Relaxed structures from a DFT study of an adlayer of SiF on Si-terminated CoSi2(111)

They can include metastable forms and reference structures, such as a clean host or a free molecule. Learned potentials proposed many of the starting structures, and made any amorphous part.

A slab (Co36F6Si78), relaxed in rev-vdW-DF2 with the first 54 atoms held:
120
Lattice="11.3475 0 0 -5.6737 9.8272 0 0 0 27.5" pbc="T T F"
Si 0 2.184 6
Si 3.783 2.184 6
Si 7.565 2.184 6
Si -1.891 5.46 6
Si 1.891 5.46 6
Si 5.674 5.46 6
Si -3.782 8.735 6
Si 0 8.735 6
Si 3.783 8.735 6
Co 1.891 1.092 6.772
Co 5.674 1.092 6.772
Co 9.456 1.092 6.772
Co 0 4.368 6.772
Co 3.783 4.368 6.772
Co 7.565 4.368 6.772
Co -1.891 7.643 6.772
Co 1.891 7.643 6.772
Co 5.674 7.643 6.772
Si 0 0 7.544
Si 3.783 0 7.544
Si 7.565 0 7.544
Si -1.891 3.276 7.544
Si 1.891 3.276 7.544
Si 5.674 3.276 7.544
Si -3.783 6.552 7.544
Si 0 6.552 7.544
Si 3.783 6.552 7.544
Si 1.891 1.092 9.088
Si 5.674 1.092 9.088
Si 9.456 1.092 9.088
Si 0 4.368 9.088
Si 3.783 4.368 9.088
Si 7.565 4.368 9.088
Si -1.891 7.643 9.088
Si 1.891 7.643 9.088
Si 5.674 7.643 9.088
Co 0 0 9.861
Co 3.783 0 9.861
Co 7.565 0 9.861
Co -1.891 3.276 9.861
Co 1.891 3.276 9.861
Co 5.674 3.276 9.861
Co -3.783 6.552 9.861
Co 0 6.552 9.861
Co 3.783 6.552 9.861
Si 0 2.184 10.633
Si 3.783 2.184 10.633
Si 7.565 2.184 10.633
Si -1.891 5.46 10.633
Si 1.891 5.46 10.633
Si 5.674 5.46 10.633
Si -3.782 8.735 10.633
Si 0 8.735 10.633
Si 3.783 8.735 10.633
Si 7.561 0.005 12.186
Si -1.879 3.262 12.184
Si 1.902 3.272 12.182
Si 5.686 3.273 12.18
Si -3.763 6.531 12.184
Si -0.002 6.539 12.182
Si 3.793 6.545 12.173
Si -5.652 9.82 12.186
Si -1.885 9.822 12.176
Co 3.792 2.179 12.949
Co 1.897 5.459 12.936
Co 5.687 5.457 12.947
Co -3.759 8.719 12.944
Co -0.014 8.726 12.941
Co 3.79 8.744 12.916
Co 0.023 2.172 12.953
Co 7.569 2.186 12.967
Co -1.877 5.436 12.977
Si 1.909 1.077 13.725
Si 5.679 1.089 13.723
Si 9.46 1.102 13.716
Si 0.022 4.356 13.724
Si 3.785 4.371 13.706
Si 7.564 4.367 13.744
Si -1.889 7.614 13.734
Si 5.67 7.646 13.693
Si 1.894 7.652 13.675
Si 0.039 2.156 15.242
Si 3.804 2.186 15.23
Si 1.913 5.497 15.207
Si 5.625 5.48 15.238
Si -3.786 8.701 15.223
Si -0.02 8.716 15.22
Si 3.769 8.778 15.201
Si 7.54 2.211 15.29
Si -1.868 5.397 15.279
Co 9.459 1.132 16.041
Co 1.874 7.691 15.966
Co 5.639 7.668 16.001
Co 1.911 1.016 16.105
Co 5.663 1.042 16.086
Co 0.061 4.316 16.081
Co 3.766 4.383 16.059
Co 7.494 4.381 16.119
Co -1.913 7.584 16.116
Si 7.598 0.003 16.649
Si 1.923 3.202 16.713
Si 7.429 6.59 16.736
Si 3.759 6.673 16.736
Si -1.875 9.721 16.703
Si 5.624 9.814 16.652
Si -1.858 3.255 16.797
Si 5.629 3.288 16.769
Si 0.07 6.598 16.779
Si 2.607 1.452 18.239
Si 4.979 1.521 18.237
Si 0.693 4.819 18.218
Si 8.269 4.751 18.234
Si 3.075 4.892 18.183
Si -1.892 6.809 18.231
F 1.835 1.021 19.582
F 5.742 1.048 19.573
F 0.052 4.28 19.598
F 7.538 4.314 19.6
F 3.855 4.563 19.556
F -1.887 7.692 19.579

A slab (Co36F9Si81), relaxed in rev-vdW-DF2 with the first 54 atoms held:
126
Lattice="11.3475 0 0 -5.6737 9.8272 0 0 0 27.5" pbc="T T F"
Si 0 2.184 6
Si 3.783 2.184 6
Si 7.565 2.184 6
Si -1.891 5.46 6
Si 1.891 5.46 6
Si 5.674 5.46 6
Si -3.782 8.735 6
Si 0 8.735 6
Si 3.783 8.735 6
Co 1.891 1.092 6.772
Co 5.674 1.092 6.772
Co 9.456 1.092 6.772
Co 0 4.368 6.772
Co 3.783 4.368 6.772
Co 7.565 4.368 6.772
Co -1.891 7.643 6.772
Co 1.891 7.643 6.772
Co 5.674 7.643 6.772
Si 0 0 7.544
Si 3.783 0 7.544
Si 7.565 0 7.544
Si -1.891 3.276 7.544
Si 1.891 3.276 7.544
Si 5.674 3.276 7.544
Si -3.783 6.552 7.544
Si 0 6.552 7.544
Si 3.783 6.552 7.544
Si 1.891 1.092 9.088
Si 5.674 1.092 9.088
Si 9.456 1.092 9.088
Si 0 4.368 9.088
Si 3.783 4.368 9.088
Si 7.565 4.368 9.088
Si -1.891 7.643 9.088
Si 1.891 7.643 9.088
Si 5.674 7.643 9.088
Co 0 0 9.861
Co 3.783 0 9.861
Co 7.565 0 9.861
Co -1.891 3.276 9.861
Co 1.891 3.276 9.861
Co 5.674 3.276 9.861
Co -3.783 6.552 9.861
Co 0 6.552 9.861
Co 3.783 6.552 9.861
Si 0 2.184 10.633
Si 3.783 2.184 10.633
Si 7.565 2.184 10.633
Si -1.891 5.46 10.633
Si 1.891 5.46 10.633
Si 5.674 5.46 10.633
Si -3.782 8.735 10.633
Si 0 8.735 10.633
Si 3.783 8.735 10.633
Si 7.558 -0.001 12.173
Si 11.337 0 12.178
Si -1.88 3.268 12.178
Si 1.908 3.267 12.17
Si 5.691 3.277 12.176
Si 0.011 6.547 12.178
Si -3.774 6.555 12.178
Si 3.789 6.561 12.174
Si -1.894 9.821 12.173
Co 1.912 5.454 12.938
Co 5.679 5.474 12.947
Co 0.017 2.181 12.953
Co 3.803 2.174 12.961
Co 7.579 2.182 12.971
Co -1.879 5.455 12.951
Co -3.796 8.741 12.954
Co -0.012 8.726 12.955
Co 3.768 8.737 12.964
Si 1.904 1.097 13.72
Si 5.696 1.085 13.726
Si 9.467 1.092 13.732
Si 0.017 4.367 13.709
Si 3.799 4.363 13.704
Si 7.565 4.366 13.71
Si -1.909 7.642 13.719
Si 1.881 7.637 13.715
Si 5.654 7.657 13.722
Si 0.02 2.202 15.225
Si 3.837 2.168 15.227
Si -1.901 5.438 15.22
Si 1.919 5.454 15.195
Si 5.657 5.499 15.216
Si -0.026 8.719 15.223
Si -3.823 8.752 15.222
Si 7.619 2.185 15.277
Si 3.717 8.747 15.252
Co 1.92 1.118 16.12
Co 5.721 1.057 16.121
Co 9.5 1.138 16.103
Co 0.027 4.377 16.077
Co 3.818 4.364 16.078
Co 7.537 4.405 16.058
Co 1.816 7.619 16.079
Co -1.972 7.651 16.095
Co 5.621 7.693 16.108
Si 0.045 0.069 16.704
Si 1.895 3.308 16.704
Si 5.751 3.289 16.683
Si -0.089 6.583 16.694
Si 7.45 6.581 16.689
Si -1.875 9.769 16.698
Si -1.863 3.293 16.786
Si 3.769 6.515 16.786
Si 1.907 9.785 16.785
Si 2.59 1.438 18.208
Si 5.096 1.446 18.202
Si 3.854 3.64 18.18
Si 8.281 4.728 18.224
Si 0.665 4.824 18.218
Si -1.958 6.838 18.224
Si 1.91 6.843 18.227
Si 4.949 8.058 18.245
Si 9.418 0.279 18.251
F 7.446 4.326 19.543
F 1.918 1.102 19.626
F 5.72 1.1 19.637
F 9.43 1.158 19.598
F 0.042 4.261 19.593
F 3.906 4.359 19.617
F 5.757 7.628 19.571
F -1.95 7.734 19.562
F 1.764 7.686 19.595

A slab (Co36F9Si81), relaxed in rev-vdW-DF2 with the first 54 atoms held:
126
Lattice="11.3475 0 0 -5.6737 9.8272 0 0 0 27.5" pbc="T T F"
Si 0 2.184 6
Si 3.783 2.184 6
Si 7.565 2.184 6
Si -1.891 5.46 6
Si 1.891 5.46 6
Si 5.674 5.46 6
Si -3.782 8.735 6
Si 0 8.735 6
Si 3.783 8.735 6
Co 1.891 1.092 6.772
Co 5.674 1.092 6.772
Co 9.456 1.092 6.772
Co 0 4.368 6.772
Co 3.783 4.368 6.772
Co 7.565 4.368 6.772
Co -1.891 7.643 6.772
Co 1.891 7.643 6.772
Co 5.674 7.643 6.772
Si 0 0 7.544
Si 3.783 0 7.544
Si 7.565 0 7.544
Si -1.891 3.276 7.544
Si 1.891 3.276 7.544
Si 5.674 3.276 7.544
Si -3.783 6.552 7.544
Si 0 6.552 7.544
Si 3.783 6.552 7.544
Si 1.891 1.092 9.088
Si 5.674 1.092 9.088
Si 9.456 1.092 9.088
Si 0 4.368 9.088
Si 3.783 4.368 9.088
Si 7.565 4.368 9.088
Si -1.891 7.643 9.088
Si 1.891 7.643 9.088
Si 5.674 7.643 9.088
Co 0 0 9.861
Co 3.783 0 9.861
Co 7.565 0 9.861
Co -1.891 3.276 9.861
Co 1.891 3.276 9.861
Co 5.674 3.276 9.861
Co -3.783 6.552 9.861
Co 0 6.552 9.861
Co 3.783 6.552 9.861
Si 0 2.184 10.633
Si 3.783 2.184 10.633
Si 7.565 2.184 10.633
Si -1.891 5.46 10.633
Si 1.891 5.46 10.633
Si 5.674 5.46 10.633
Si -3.782 8.735 10.633
Si 0 8.735 10.633
Si 3.783 8.735 10.633
Si 3.786 0.002 12.177
Si 7.556 0.003 12.174
Si -1.883 3.26 12.174
Si 1.903 3.271 12.173
Si 5.69 3.282 12.175
Si -3.773 6.546 12.178
Si -0.003 6.544 12.174
Si 3.785 6.561 12.173
Si 5.673 9.823 12.178
Co 1.897 5.46 12.934
Co 0.022 2.174 12.951
Co 3.801 2.192 12.959
Co 7.569 2.184 12.976
Co -1.886 5.439 12.96
Co 5.677 5.476 12.951
Co -3.778 8.733 12.955
Co -0.012 8.723 12.953
Co 3.771 8.742 12.959
Si 1.915 1.095 13.721
Si 5.687 1.087 13.728
Si 9.458 1.105 13.724
Si 0.011 4.358 13.704
Si 3.788 4.378 13.706
Si 7.555 4.361 13.727
Si -1.897 7.622 13.725
Si 1.883 7.642 13.707
Si 5.661 7.66 13.719
Si 0.03 2.176 15.217
Si 3.847 2.2 15.233
Si -1.918 5.398 15.233
Si 1.886 5.462 15.184
Si 5.659 5.499 15.218
Si -3.786 8.737 15.216
Si -0.028 8.713 15.22
Si 3.733 8.789 15.231
Si 7.562 2.189 15.305
Co 5.69 1.036 16.099
Co 1.948 1.081 16.105
Co 9.492 1.142 16.094
Co 0.034 4.333 16.08
Co 3.789 4.423 16.08
Co 7.496 4.387 16.096
Co -1.939 7.602 16.107
Co 1.836 7.631 16.082
Co 5.65 7.71 16.103
Si 0.055 0.091 16.701
Si 1.927 3.235 16.708
Si -0.064 6.543 16.706
Si 3.798 6.612 16.705
Si 7.455 6.567 16.703
Si -1.852 9.735 16.701
Si -1.878 3.285 16.782
Si 5.654 3.294 16.784
Si 1.885 9.81 16.783
Si 9.401 0.308 18.242
Si 2.641 1.427 18.238
Si 5.013 1.54 18.244
Si 0.615 4.734 18.18
Si 3.153 4.732 18.18
Si 8.271 4.716 18.242
Si -1.987 6.825 18.238
Si 1.888 6.925 18.181
Si 5.003 8.134 18.237
F 1.852 0.993 19.573
F 5.763 1.075 19.59
F 9.428 1.191 19.587
F 0.099 4.29 19.634
F 7.494 4.298 19.587
F 3.796 4.499 19.634
F 1.767 7.595 19.636
F -1.961 7.724 19.574
F 5.778 7.668 19.569

A slab (Co36F10Si82), relaxed in rev-vdW-DF2 with the first 54 atoms held:
128
Lattice="11.3475 0 0 -5.6737 9.8272 0 0 0 27.5" pbc="T T F"
Si 0 2.184 6
Si 3.783 2.184 6
Si 7.565 2.184 6
Si -1.891 5.46 6
Si 1.891 5.46 6
Si 5.674 5.46 6
Si -3.782 8.735 6
Si 0 8.735 6
Si 3.783 8.735 6
Co 1.891 1.092 6.772
Co 5.674 1.092 6.772
Co 9.456 1.092 6.772
Co 0 4.368 6.772
Co 3.783 4.368 6.772
Co 7.565 4.368 6.772
Co -1.891 7.643 6.772
Co 1.891 7.643 6.772
Co 5.674 7.643 6.772
Si 0 0 7.544
Si 3.783 0 7.544
Si 7.565 0 7.544
Si -1.891 3.276 7.544
Si 1.891 3.276 7.544
Si 5.674 3.276 7.544
Si -3.783 6.552 7.544
Si 0 6.552 7.544
Si 3.783 6.552 7.544
Si 1.891 1.092 9.088
Si 5.674 1.092 9.088
Si 9.456 1.092 9.088
Si 0 4.368 9.088
Si 3.783 4.368 9.088
Si 7.565 4.368 9.088
Si -1.891 7.643 9.088
Si 1.891 7.643 9.088
Si 5.674 7.643 9.088
Co 0 0 9.861
Co 3.783 0 9.861
Co 7.565 0 9.861
Co -1.891 3.276 9.861
Co 1.891 3.276 9.861
Co 5.674 3.276 9.861
Co -3.783 6.552 9.861
Co 0 6.552 9.861
Co 3.783 6.552 9.861
Si 0 2.184 10.633
Si 3.783 2.184 10.633
Si 7.565 2.184 10.633
Si -1.891 5.46 10.633
Si 1.891 5.46 10.633
Si 5.674 5.46 10.633
Si -3.782 8.735 10.633
Si 0 8.735 10.633
Si 3.783 8.735 10.633
Si 11.335 0.002 12.177
Si -1.881 3.268 12.176
Si 1.906 3.273 12.172
Si 5.686 3.281 12.18
Si 0.011 6.54 12.175
Si 7.565 6.544 12.179
Si 3.786 6.557 12.173
Si -1.902 9.823 12.178
Si 1.881 9.825 12.176
Co 1.912 5.454 12.948
Co -3.808 8.73 12.947
Co -0.016 8.722 12.939
Co 0.017 2.183 12.953
Co 3.799 2.183 12.961
Co 7.575 2.183 12.957
Co -1.882 5.451 12.953
Co 5.67 5.47 12.964
Co 3.767 8.736 12.957
Si 1.901 1.088 13.718
Si 5.696 1.079 13.716
Si 9.461 1.091 13.715
Si 0.015 4.371 13.718
Si 3.792 4.367 13.736
Si 7.563 4.365 13.718
Si -1.911 7.638 13.708
Si 1.878 7.642 13.708
Si 5.642 7.654 13.736
Si 0.027 2.194 15.223
Si 3.835 2.17 15.226
Si -1.893 5.429 15.227
Si 1.926 5.471 15.21
Si 5.646 5.503 15.232
Si -3.846 8.73 15.213
Si -0.035 8.711 15.21
Si 3.709 8.75 15.246
Si 7.613 2.182 15.259
Co 1.918 1.085 16.12
Co 5.711 1.06 16.099
Co 9.497 1.149 16.072
Co 0.071 4.372 16.102
Co 7.524 4.401 16.069
Co 1.806 7.635 16.065
Co -1.987 7.662 16.066
Co 5.602 7.68 16.14
Co 3.811 4.375 16.166
Si 1.916 3.256 16.582
Si -1.859 9.796 16.63
Si 0.031 0.074 16.698
Si 5.742 3.243 16.654
Si -0.088 6.566 16.697
Si 7.45 6.586 16.721
Si -1.833 3.301 16.753
Si 3.719 6.541 16.829
Si 1.894 9.805 16.761
Si 9.399 0.315 18.233
Si 5.019 1.472 18.244
Si 8.351 4.718 18.221
Si -1.93 6.841 18.209
Si 1.814 6.857 18.234
Si 4.925 8.098 18.272
Si 2.462 1.162 18.351
Si 4.252 4.016 18.401
Si 0.728 4.704 18.381
F 5.151 5.054 19.269
F -3.737 9.822 19.353
Si 2.329 3.264 19.459
F 5.814 0.977 19.554
F 9.439 1.228 19.558
F 7.713 4.202 19.598
F -0.395 4.656 19.575
F -1.833 7.694 19.565
F 5.688 7.736 19.634
F 1.69 7.751 19.571
F 2.227 3.208 21.067

A slab (Co36F10Si82), relaxed in rev-vdW-DF2 with the first 54 atoms held:
128
Lattice="11.3475 0 0 -5.6737 9.8272 0 0 0 27.5" pbc="T T F"
Si 0 2.184 6
Si 3.783 2.184 6
Si 7.565 2.184 6
Si -1.891 5.46 6
Si 1.891 5.46 6
Si 5.674 5.46 6
Si -3.782 8.735 6
Si 0 8.735 6
Si 3.783 8.735 6
Co 1.891 1.092 6.772
Co 5.674 1.092 6.772
Co 9.456 1.092 6.772
Co 0 4.368 6.772
Co 3.783 4.368 6.772
Co 7.565 4.368 6.772
Co -1.891 7.643 6.772
Co 1.891 7.643 6.772
Co 5.674 7.643 6.772
Si 0 0 7.544
Si 3.783 0 7.544
Si 7.565 0 7.544
Si -1.891 3.276 7.544
Si 1.891 3.276 7.544
Si 5.674 3.276 7.544
Si -3.783 6.552 7.544
Si 0 6.552 7.544
Si 3.783 6.552 7.544
Si 1.891 1.092 9.088
Si 5.674 1.092 9.088
Si 9.456 1.092 9.088
Si 0 4.368 9.088
Si 3.783 4.368 9.088
Si 7.565 4.368 9.088
Si -1.891 7.643 9.088
Si 1.891 7.643 9.088
Si 5.674 7.643 9.088
Co 0 0 9.861
Co 3.783 0 9.861
Co 7.565 0 9.861
Co -1.891 3.276 9.861
Co 1.891 3.276 9.861
Co 5.674 3.276 9.861
Co -3.783 6.552 9.861
Co 0 6.552 9.861
Co 3.783 6.552 9.861
Si 0 2.184 10.633
Si 3.783 2.184 10.633
Si 7.565 2.184 10.633
Si -1.891 5.46 10.633
Si 1.891 5.46 10.633
Si 5.674 5.46 10.633
Si -3.782 8.735 10.633
Si 0 8.735 10.633
Si 3.783 8.735 10.633
Si 7.555 0.002 12.18
Si 1.891 3.286 12.174
Si 5.674 3.282 12.176
Si 9.459 3.265 12.174
Si -0.007 6.547 12.172
Si 7.564 6.532 12.176
Si 3.776 6.56 12.171
Si -1.889 9.822 12.18
Si 5.679 9.811 12.178
Co 0.013 2.17 12.937
Co 1.885 5.475 12.948
Co -3.769 8.709 12.948
Co 3.781 2.189 12.952
Co 7.559 2.188 12.959
Co -1.888 5.443 12.956
Co 5.662 5.467 12.955
Co -0.008 8.721 12.966
Co 3.772 8.743 12.963
Si 1.9 1.076 13.706
Si 5.671 1.09 13.716
Si 9.451 1.114 13.713
Si 0.004 4.355 13.707
Si 3.766 4.377 13.72
Si 7.559 4.371 13.716
Si -1.889 7.61 13.736
Si 1.882 7.65 13.737
Si 5.667 7.652 13.721
Si 0.028 2.173 15.207
Si 3.8 2.204 15.226
Si -1.881 5.397 15.246
Si 1.853 5.489 15.211
Si 5.636 5.487 15.226
Si -3.759 8.69 15.212
Si -0.033 8.699 15.234
Si 3.755 8.793 15.228
Si 7.53 2.233 15.26
Co 1.911 1.008 16.065
Co 5.653 1.05 16.07
Co 9.453 1.15 16.096
Co 0.037 4.303 16.065
Co 3.728 4.434 16.101
Co 7.483 4.383 16.074
Co -1.899 7.572 16.14
Co 5.654 7.681 16.124
Co 1.856 7.669 16.17
Si -0.001 0.053 16.624
Si 3.777 6.589 16.587
Si 7.548 0.083 16.656
Si 1.911 3.199 16.693
Si 7.474 6.549 16.698
Si -1.875 9.718 16.718
Si -1.887 3.297 16.759
Si 5.61 3.322 16.752
Si 0.026 6.506 16.829
Si 9.442 0.349 18.24
Si 2.594 1.466 18.208
Si 4.964 1.605 18.22
Si 0.706 4.7 18.233
Si 8.254 4.716 18.232
Si -1.93 6.782 18.271
Si 3.113 4.84 18.373
Si 5.307 8.119 18.355
Si 1.932 8.232 18.398
F 0.584 8.49 19.268
F 6.58 8.246 19.358
Si 3.551 6.952 19.454
F 1.805 1.124 19.564
F 5.732 1.309 19.596
F 9.464 1.282 19.554
F 3.724 3.904 19.573
F -0.007 4.147 19.57
F 7.449 4.29 19.559
F -2.001 7.62 19.634
F 3.647 6.871 21.061

A slab (Co36F10Si82), relaxed in rev-vdW-DF2 with the first 54 atoms held:
128
Lattice="11.3475 0 0 -5.6737 9.8272 0 0 0 27.5" pbc="T T F"
Si 0 2.184 6
Si 3.783 2.184 6
Si 7.565 2.184 6
Si -1.891 5.46 6
Si 1.891 5.46 6
Si 5.674 5.46 6
Si -3.782 8.735 6
Si 0 8.735 6
Si 3.783 8.735 6
Co 1.891 1.092 6.772
Co 5.674 1.092 6.772
Co 9.456 1.092 6.772
Co 0 4.368 6.772
Co 3.783 4.368 6.772
Co 7.565 4.368 6.772
Co -1.891 7.643 6.772
Co 1.891 7.643 6.772
Co 5.674 7.643 6.772
Si 0 0 7.544
Si 3.783 0 7.544
Si 7.565 0 7.544
Si -1.891 3.276 7.544
Si 1.891 3.276 7.544
Si 5.674 3.276 7.544
Si -3.783 6.552 7.544
Si 0 6.552 7.544
Si 3.783 6.552 7.544
Si 1.891 1.092 9.088
Si 5.674 1.092 9.088
Si 9.456 1.092 9.088
Si 0 4.368 9.088
Si 3.783 4.368 9.088
Si 7.565 4.368 9.088
Si -1.891 7.643 9.088
Si 1.891 7.643 9.088
Si 5.674 7.643 9.088
Co 0 0 9.861
Co 3.783 0 9.861
Co 7.565 0 9.861
Co -1.891 3.276 9.861
Co 1.891 3.276 9.861
Co 5.674 3.276 9.861
Co -3.783 6.552 9.861
Co 0 6.552 9.861
Co 3.783 6.552 9.861
Si 0 2.184 10.633
Si 3.783 2.184 10.633
Si 7.565 2.184 10.633
Si -1.891 5.46 10.633
Si 1.891 5.46 10.633
Si 5.674 5.46 10.633
Si -3.782 8.735 10.633
Si 0 8.735 10.633
Si 3.783 8.735 10.633
Si 7.558 0.013 12.182
Si -1.883 3.266 12.176
Si 1.893 3.261 12.172
Si 5.667 3.279 12.176
Si -3.773 6.547 12.177
Si 0.014 6.552 12.174
Si 3.783 6.561 12.173
Si -1.887 9.822 12.179
Si 5.675 9.816 12.177
Co -1.873 5.451 12.945
Co 5.674 5.473 12.949
Co 0.002 2.163 12.957
Co 3.778 2.169 12.96
Co 7.563 2.201 12.955
Co 1.909 5.448 12.951
Co -3.77 8.724 12.959
Co 0.002 8.738 12.966
Co 3.767 8.749 12.959
Si 1.893 1.082 13.735
Si 5.682 1.096 13.728
Si 9.439 1.105 13.723
Si 0.017 4.353 13.7
Si 3.793 4.351 13.718
Si 7.568 4.379 13.712
Si -1.876 7.636 13.727
Si 1.884 7.634 13.712
Si 5.659 7.661 13.712
Si 3.774 2.137 15.246
Si -0.007 2.157 15.226
Si 7.564 2.224 15.248
Si 1.929 5.427 15.213
Si -1.866 5.451 15.194
Si 5.674 5.489 15.213
Si -3.792 8.731 15.219
Si 3.719 8.782 15.242
Si -0.006 8.766 15.257
Co 1.885 1.053 16.13
Co 5.674 1.148 16.081
Co 9.393 1.121 16.125
Co 0.042 4.328 16.066
Co 3.827 4.346 16.109
Co 7.551 4.437 16.097
Co -1.887 7.622 16.107
Co 1.862 7.614 16.073
Co 5.62 7.692 16.082
Si 11.231 0.056 16.697
Si 1.934 3.181 16.713
Si -1.863 3.334 16.712
Si 5.721 3.296 16.656
Si -0.025 6.523 16.694
Si 3.81 6.57 16.659
Si 7.487 6.608 16.701
Si 1.839 9.754 16.825
Si -1.858 9.747 16.88
Si 0.684 4.662 18.174
Si 3.197 4.725 18.202
Si 8.257 4.718 18.229
Si -1.957 6.805 18.225
Si 1.92 6.855 18.155
Si 6.288 8.075 18.227
Si 1.809 0.274 18.253
Si 5.189 1.204 18.342
Si 9.186 1.62 18.321
Si 7.227 0.645 19.168
F 4.199 2.199 19.171
F 10.356 1.434 19.429
F 1.775 1.087 19.634
F 0.073 4.317 19.619
F 7.436 4.377 19.576
F 1.893 7.502 19.625
F -1.783 7.604 19.615
F 5.501 7.601 19.55
F 3.824 4.706 19.674
F 7.45 0.154 20.682

A slab (Co36F11Si83), relaxed in rev-vdW-DF2 with the first 54 atoms held:
130
Lattice="11.3475 0 0 -5.6737 9.8272 0 0 0 27.5" pbc="T T F"
Si 0 2.184 6
Si 3.783 2.184 6
Si 7.565 2.184 6
Si -1.891 5.46 6
Si 1.891 5.46 6
Si 5.674 5.46 6
Si -3.782 8.735 6
Si 0 8.735 6
Si 3.783 8.735 6
Co 1.891 1.092 6.772
Co 5.674 1.092 6.772
Co 9.456 1.092 6.772
Co 0 4.368 6.772
Co 3.783 4.368 6.772
Co 7.565 4.368 6.772
Co -1.891 7.643 6.772
Co 1.891 7.643 6.772
Co 5.674 7.643 6.772
Si 0 0 7.544
Si 3.783 0 7.544
Si 7.565 0 7.544
Si -1.891 3.276 7.544
Si 1.891 3.276 7.544
Si 5.674 3.276 7.544
Si -3.783 6.552 7.544
Si 0 6.552 7.544
Si 3.783 6.552 7.544
Si 1.891 1.092 9.088
Si 5.674 1.092 9.088
Si 9.456 1.092 9.088
Si 0 4.368 9.088
Si 3.783 4.368 9.088
Si 7.565 4.368 9.088
Si -1.891 7.643 9.088
Si 1.891 7.643 9.088
Si 5.674 7.643 9.088
Co 0 0 9.861
Co 3.783 0 9.861
Co 7.565 0 9.861
Co -1.891 3.276 9.861
Co 1.891 3.276 9.861
Co 5.674 3.276 9.861
Co -3.783 6.552 9.861
Co 0 6.552 9.861
Co 3.783 6.552 9.861
Si 0 2.184 10.633
Si 3.783 2.184 10.633
Si 7.565 2.184 10.633
Si -1.891 5.46 10.633
Si 1.891 5.46 10.633
Si 5.674 5.46 10.633
Si -3.782 8.735 10.633
Si 0 8.735 10.633
Si 3.783 8.735 10.633
Si 1.897 3.271 12.176
Si 5.669 3.273 12.175
Si 9.455 3.261 12.175
Si 0.003 6.535 12.18
Si 7.565 6.546 12.173
Si 3.788 6.557 12.172
Si -5.662 9.823 12.181
Si -1.894 9.826 12.178
Si 1.884 9.81 12.179
Co 7.557 2.167 12.937
Co -1.897 5.442 12.946
Co 5.672 5.465 12.948
Co 0.003 2.18 12.952
Co 3.784 2.184 12.976
Co 1.909 5.459 12.953
Co -3.772 8.724 12.965
Co -0.011 8.715 12.956
Co 3.791 8.74 12.956
Si 1.89 1.088 13.724
Si 5.663 1.078 13.719
Si 9.457 1.108 13.717
Si 0.001 4.368 13.703
Si 3.792 4.362 13.739
Si 7.555 4.354 13.7
Si -1.897 7.613 13.733
Si 1.89 7.646 13.714
Si 5.685 7.647 13.726
Si -0.003 2.232 15.247
Si 7.533 2.173 15.206
Si -1.928 5.394 15.233
Si 1.909 5.466 15.224
Si 5.681 5.483 15.208
Si -0.062 8.703 15.234
Si 3.786 8.773 15.213
Si 3.742 2.177 15.277
Si -3.745 8.724 15.252
Co 0.038 4.383 16.043
Co 5.645 1.008 16.101
Co 1.87 1.062 16.087
Co 9.435 1.128 16.106
Co 7.51 4.316 16.052
Co 3.814 4.408 16.149
Co -1.903 7.563 16.119
Co 1.88 7.651 16.098
Co 5.69 7.663 16.126
Si 7.549 0.017 16.622
Si -0.003 0.054 16.635
Si 3.777 6.588 16.591
Si 5.645 3.215 16.669
Si 0.054 6.541 16.678
Si 9.423 3.281 16.77
Si 1.923 3.351 16.75
Si 7.511 6.515 16.798
Si -1.93 9.698 16.852
Si 9.441 0.275 18.244
Si -0.711 4.713 18.22
Si 6.82 4.726 18.227
Si -1.917 6.731 18.239
Si 5.64 1.493 18.308
Si 1.815 1.665 18.318
Si 2.176 8.067 18.337
Si 4.402 4.798 18.395
Si 5.515 8.18 18.375
Si 3.685 0.648 19.201
F 6.88 1.486 19.344
F 0.533 1.669 19.303
F 0.865 8.328 19.287
F -4.501 8.543 19.265
Si 3.904 6.896 19.472
F 9.404 1.074 19.632
F 3.869 3.785 19.569
F 7.564 4.267 19.583
F 0.129 4.425 19.562
F -1.879 7.509 19.643
F 3.69 0.143 20.719
F 3.856 6.855 21.084
